Relaxed structures: amorphous Si50K30B10P10 oxide

A learned potential made each cell by melting and quenching, and DFT then relaxed it at 0 K.

A cell of the glass, with its volume free (B4K12O62P4Si20), relaxed in r2SCAN+rVV10:
102
Lattice="11.8403 0 0 0 11.8403 0 0 0 11.8403" pbc="T T T"
Si 7.644 0.06 0.089
K 4.895 5.071 0.125
Si 8.698 3.01 0.412
O 2.532 3.548 0.379
O 11.181 10.269 0.373
O 1.641 11.562 0.445
O 8.772 10.771 0.493
O 7.113 6.82 0.907
O 7.335 3.787 1.001
O 4.134 10.883 1.034
O 6.509 0.084 1.204
O 9.902 3.184 1.38
K 9.675 5.844 1.523
P 10 10.58 1.451
Si 5.323 11.266 2.114
O 9.855 9.303 2.23
O 10.319 11.809 2.212
K 0.681 8.723 2.433
Si 6.853 3.91 2.528
K 2.122 2.093 2.67
O 5.375 4.577 2.658
O 4.694 0.724 2.923
O 11.748 6.243 2.853
K 7.474 8.3 2.889
O 5.745 10.069 3.015
O 6.746 2.423 3.171
O 2.101 10.905 3.414
O 7.847 4.794 3.517
K 10.283 2.252 3.743
B 0.566 5.709 3.82
Si 5.41 1.803 3.878
B 4.744 4.383 3.982
O 3.575 5.29 4.04
O 4.307 2.982 4.138
O 0.476 4.409 4.367
K 3.968 8.973 4.398
O 1.54 6.557 4.543
K 9.784 10.649 4.706
P 1.61 11.395 4.738
O 0.266 0.206 4.769
Si 7.23 5.122 5.007
O 5.685 4.687 5.072
P 2.794 5.888 5.23
O 7.394 6.742 5.218
O 5.919 1.168 5.266
O 8.72 1.032 5.445
O 2.675 0.373 5.6
B 0.931 4.004 5.638
O 1.737 10.151 5.793
Si 7.313 0.926 6.112
O 8.056 4.307 6.142
O 2.18 4.693 6.066
O 3.472 6.876 6.084
O 6.115 8.937 6.087
O 0.397 3.17 6.463
Si 7.095 7.71 6.497
O 4.406 10.772 6.734
O 7.036 11.306 6.792
O 8.499 8.358 6.944
Si 2.782 10.961 6.877
K 0.758 8.1 6.994
K 10.993 0.926 7.13
K 4.126 2.369 7.119
O 10.608 9.995 7.133
Si 5.879 10.231 7.076
O 7.129 2.037 7.33
Si 7.799 3.48 7.524
O 6.287 6.841 7.609
Si 9.591 9.123 7.93
O 2.286 0.173 8.12
O 2.527 9.668 8.102
O 9.247 3.35 8.271
O 6.677 4.301 8.404
O 8.52 6.065 8.509
K 1.427 4.313 8.643
O 6.066 9.783 8.622
Si 6.925 5.869 8.722
O 10.418 7.859 8.697
O 8.696 9.826 9.1
Si 2.204 10.776 9.223
Si 9.701 6.63 9.452
Si 9.978 3.825 9.637
O 10.692 5.323 9.556
O 11.269 2.863 9.845
Si 7.22 9.939 9.763
O 3.573 3.209 9.907
O 0.769 10.629 9.989
O 6.525 6.278 10.22
O 3.327 10.912 10.378
B 0.119 1.92 10.533
O 1.495 1.985 10.507
O 7.073 11.371 10.503
O 8.921 3.838 10.828
O 7.012 8.762 10.846
O 9.02 7.034 10.863
O 11.348 0.828 11.062
P 2.848 2.643 11.082
Si 7.405 7.243 11.281
Si 0.302 11.285 11.407
O 3.606 1.369 11.666
O 8.27 1.519 11.755
Si 3.215 11.625 11.826

A cell of the glass, with its volume free (B4K12O62P4Si20), relaxed in r2SCAN+rVV10:
102
Lattice="11.612 0 0 0 11.612 0 0 0 11.612" pbc="T T T"
O 0.16 3.184 0.209
P 10.591 4.107 0.17
O 5.473 2.102 0.36
O 1.472 10.513 0.711
O 6.438 4.458 0.79
O 10.725 5.463 0.777
O 9.375 3.317 0.861
O 5.474 9.026 0.962
K 8.175 6.585 1.144
K 6.731 11.363 1.131
P 6.001 3.137 1.302
O 2.406 8.281 1.349
O 9.625 9.854 1.491
K 1.596 4.937 2.024
O 7.242 2.427 2.076
Si 2.303 9.75 2.123
O 3.241 11.209 2.166
Si 8.71 3.108 2.332
O 4.968 3.333 2.507
K 0.899 1.222 2.637
O 8.538 4.573 3.013
O 8.308 8.488 3.017
O 0.969 9.996 3.027
Si 9.323 9.959 3.082
O 10.226 11.526 3.121
O 9.525 2.175 3.349
O 3.352 9.23 3.455
Si 3.993 10.707 3.542
O 5.588 10.82 3.457
O 8.073 10.844 3.779
B 9.795 0.914 3.91
B 7.444 8.009 3.913
O 7.169 6.647 3.98
Si 5.095 3.471 4.14
O 10.351 9.158 4.097
O 1.265 3.356 4.228
Si 7.722 5.174 4.284
Si 0.261 9.574 4.393
O 6.439 4.249 4.566
Si 6.731 10.435 4.558
O 3.764 4.229 4.66
O 5.164 1.987 4.776
O 6.698 8.805 4.766
O 3.509 11.525 4.86
O 1.021 8.266 5.006
O 9.833 0.878 5.282
Si 2.38 3.555 5.323
O 8.75 5.169 5.535
O 0.274 10.782 5.485
Si 4.104 1.179 5.707
K 4.559 7.451 5.822
O 11.192 6.196 5.931
O 6.461 11.191 5.919
O 2.853 2.135 6.021
K 10.959 3.179 6.213
Si 0.617 7.412 6.313
Si 10.649 11.511 6.34
Si 9.655 6.108 6.488
O 9.065 7.619 6.511
O 1.916 4.423 6.622
O 9.637 10.282 6.81
O 1.957 6.938 7.036
O 4.681 0.636 7.108
B 5.668 11.194 7.111
O 11.432 8.408 7.339
Si 9.825 8.794 7.39
O 4.956 9.793 7.362
O 11.254 0.785 7.477
K 2.105 10.938 7.507
Si 2.59 5.517 7.659
O 4.144 5.62 7.705
O 9.787 5.369 7.929
O 6.506 11.196 8.347
O 7.024 8.48 8.588
Si 5.967 9.69 8.631
O 9.436 8.53 8.911
O 7.757 3.915 9.022
O 1.816 5.348 9.109
Si 8.902 4.926 9.273
K 7.274 1.565 9.812
Si 8.073 7.975 9.785
K 10.81 1.4 9.875
K 5.489 5.022 9.86
O 8.517 6.384 9.929
K 11.314 6.949 9.955
O 1.238 11.253 9.973
O 5.298 9.636 10.148
O 10.101 4.262 10.272
B 2.341 5.173 10.402
O 1.719 8.824 10.493
O 6.506 7.509 10.771
O 3.075 4.221 10.876
P 0.965 10.156 10.932
O 4.082 7.645 10.953
O 11.09 9.713 10.973
O 9.001 11.496 11.043
O 8.531 8.842 11.105
K 2.953 1.707 11.155
P 5.406 8.465 11.217
O 1.917 6.289 11.272
Si 2.539 7.743 11.461
Si 9.514 10.092 11.52

A cell of the glass, with its volume free (B4K12O62P4Si20), relaxed in r2SCAN+rVV10:
102
Lattice="11.6505 0 0 0 11.6505 0 0 0 11.6505" pbc="T T T"
Si 1.797 0.514 0.12
Si 7.783 1.804 0.138
K 10.907 3.452 0.121
O 9.252 1.666 0.62
Si 4.251 10.855 0.737
O 6.792 2.802 1.01
K 9.943 10.757 1.199
O 6.858 6.577 1.3
O 3.287 9.705 1.355
K 11.203 6.845 1.458
O 8.777 8.255 1.49
O 1.589 11.645 1.681
O 4.976 0.18 1.77
P 7.947 7.172 2.128
O 0.718 9.129 2.114
Si 1.93 10.114 2.251
K 2.115 2.664 2.435
Si 6.683 3.227 2.583
O 10.423 4.244 2.664
O 5.433 4.257 2.745
O 8.956 6.08 2.66
B 9.201 4.685 2.773
O 7.198 11.392 3.047
O 8.061 3.895 3.14
Si 5.52 0.446 3.282
O 6.364 1.904 3.434
O 2.928 4.869 3.506
O 7.366 7.72 3.509
O 2.509 10.247 3.783
O 9.589 11.243 3.818
O 4.117 1.22 3.975
Si 4.401 4.696 3.981
O 5.198 10.672 4.118
P 8.158 11.188 4.202
K 10.181 2.205 4.369
K 11.266 9.35 4.533
O 1.053 2.317 4.696
O 5.099 5.993 4.728
Si 3.844 10.031 4.687
O 4.057 8.435 4.891
O 7.795 9.886 4.946
Si 7.727 8.258 4.995
O 4.701 3.554 5.165
K 0.86 4.845 5.209
O 7.876 0.633 5.328
Si 4.261 2.009 5.384
B 1.642 1.579 5.578
Si 4.941 7.311 5.629
O 9.149 7.828 5.599
K 7.233 4.489 5.838
O 6.46 7.831 5.921
O 1.15 0.337 6.046
O 3.567 10.716 6.144
O 2.883 1.906 6.232
O 5.436 1.274 6.262
O 10.31 3.728 6.536
Si 6.877 0.721 6.642
O 1.332 9.495 6.568
Si 2.109 10.919 6.78
O 11.205 7.75 6.97
O 4.3 6.996 7.096
O 9.058 6.011 7.182
O 2.557 5.172 7.337
Si 9.572 7.555 7.301
O 6.917 10.905 7.323
O 7.486 1.817 7.65
Si 9.781 4.632 7.689
Si 0.822 8.434 7.686
O 8.519 8.767 7.779
P 3.178 6.337 8.016
O 2.078 7.512 8.099
Si 8.041 10.201 8.258
O 2.213 11.165 8.404
O 9.318 11.176 8.389
O 8.472 4.033 8.511
O 11.481 0.336 8.816
B 10.146 0.545 8.757
K 1.767 3.067 8.778
O 10.906 5.04 8.847
Si 8.259 2.501 8.891
O 0.428 9.328 8.996
O 9.709 1.787 9.07
O 9.968 7.353 9.078
Si 0.875 10.86 9.296
O 3.747 6.202 9.393
O 5.502 0.325 9.549
B 4.854 1.449 9.645
O 4.315 2.553 9.651
O 7.33 10.056 9.729
P 10.653 6.223 9.922
O 7.451 2.417 10.273
O 0.344 6.614 10.464
K 7.721 7.472 10.623
Si 6.361 11.013 10.597
K 2.397 8.031 10.918
O 1.049 10.97 10.883
O 9.692 5.742 10.975
K 5.193 4.676 11.346
O 3.386 0.194 11.43
O 5.315 10.086 11.405
O 1.379 1.988 11.481
O 7.149 0.281 11.623

A cell of the glass, with its volume free (B4K12O62P4Si20), relaxed in r2SCAN+rVV10:
102
Lattice="11.6091 0 0 0 11.6091 0 0 0 11.6091" pbc="T T T"
O 4.026 0.236 0.014
O 7.939 5.709 0.128
K 0.66 3.758 0.298
Si 6.898 6.947 0.305
O 2.208 8.234 0.253
O 11.474 9.279 0.282
P 2.633 0.522 0.476
O 9.962 1.103 0.67
O 6.922 10.091 0.668
Si 10.535 8.084 0.784
O 1.917 10.768 0.859
O 9.252 8.837 1.451
K 8.225 3.322 1.704
O 2.899 3.679 1.658
O 11.295 7.128 1.847
O 6.938 7.699 1.77
Si 7.731 9.17 1.793
O 2.767 1.145 1.988
O 4.985 2.374 2.283
P 3.502 2.532 2.394
O 10.402 4.593 2.351
K 5.224 11.339 2.45
K 3.572 6.022 2.566
K 11.333 1.86 2.875
Si 11.049 5.896 2.942
K 1.656 9.135 2.963
O 7.582 10.017 3.166
O 0.96 5.616 3.574
O 3.015 2.59 3.898
O 0.579 11.334 3.896
O 4.016 9.545 4.042
O 10.848 9.299 4.106
O 9.72 11.397 4.14
O 10.254 6.706 4.164
B 10.997 10.731 4.506
Si 8.292 10.759 4.454
O 3.961 0.291 4.87
O 7.292 0.314 5.03
Si 10.939 7.954 4.96
Si 1.481 5.981 5.104
Si 3.055 1.623 5.22
O 3.04 5.96 5.27
O 0.865 7.514 5.318
P 3.67 10.348 5.269
B 1.054 11.405 5.285
O 2.132 10.356 5.554
O 1.601 1.118 5.684
O 8.255 9.685 5.658
O 11.431 10.954 5.908
K 5.249 7.528 6.135
O 0.632 5.011 6.17
O 3.788 2.531 6.346
O 7.532 2.544 6.363
O 10.315 8.241 6.437
Si 7.156 0.96 6.513
O 4.389 9.956 6.515
O 9.741 5.676 6.922
Si 8.892 8.849 6.852
O 7.206 5.129 7.03
O 7.877 7.601 7.028
O 5.664 0.861 7.107
Si 11.2 5.138 7.395
Si 7.163 3.6 7.539
Si 8.337 6.159 7.572
O 8.116 0.349 7.69
Si 4.655 2.03 7.656
K 0.882 9.09 7.665
K 3.505 5.076 7.811
O 5.662 3.297 8.062
O 10.829 3.677 8.065
O 9.07 9.633 8.253
O 0.161 6.15 8.544
O 8.25 3.45 8.729
O 5.407 6.904 8.72
K 1.195 1.714 8.753
O 3.772 1.652 8.872
Si 8.335 10.916 8.906
K 3.96 10.717 8.998
O 8.51 6.236 9.169
Si 9.769 3.43 9.267
O 1.549 4.436 9.501
B 0.979 5.603 9.579
O 6.916 10.455 9.577
O 10.171 2.021 9.946
O 1.597 9.993 9.889
O 3.225 6.987 10.101
Si 4.816 7.313 10.1
O 9.244 11.427 10.159
O 9.934 4.539 10.467
Si 9.141 5.956 10.619
O 5.039 8.918 10.585
O 1.051 6.472 10.713
O 7.425 8.08 10.844
Si 6.552 9.465 10.799
K 5.202 2.511 10.939
B 2.157 7.228 10.914
P 9.243 1.187 10.986
O 7.869 1.782 11.014
O 10.035 7.162 11.151
O 1.733 1.414 11.319
Si 1.38 9.619 11.384
O 5.402 6.507 11.483
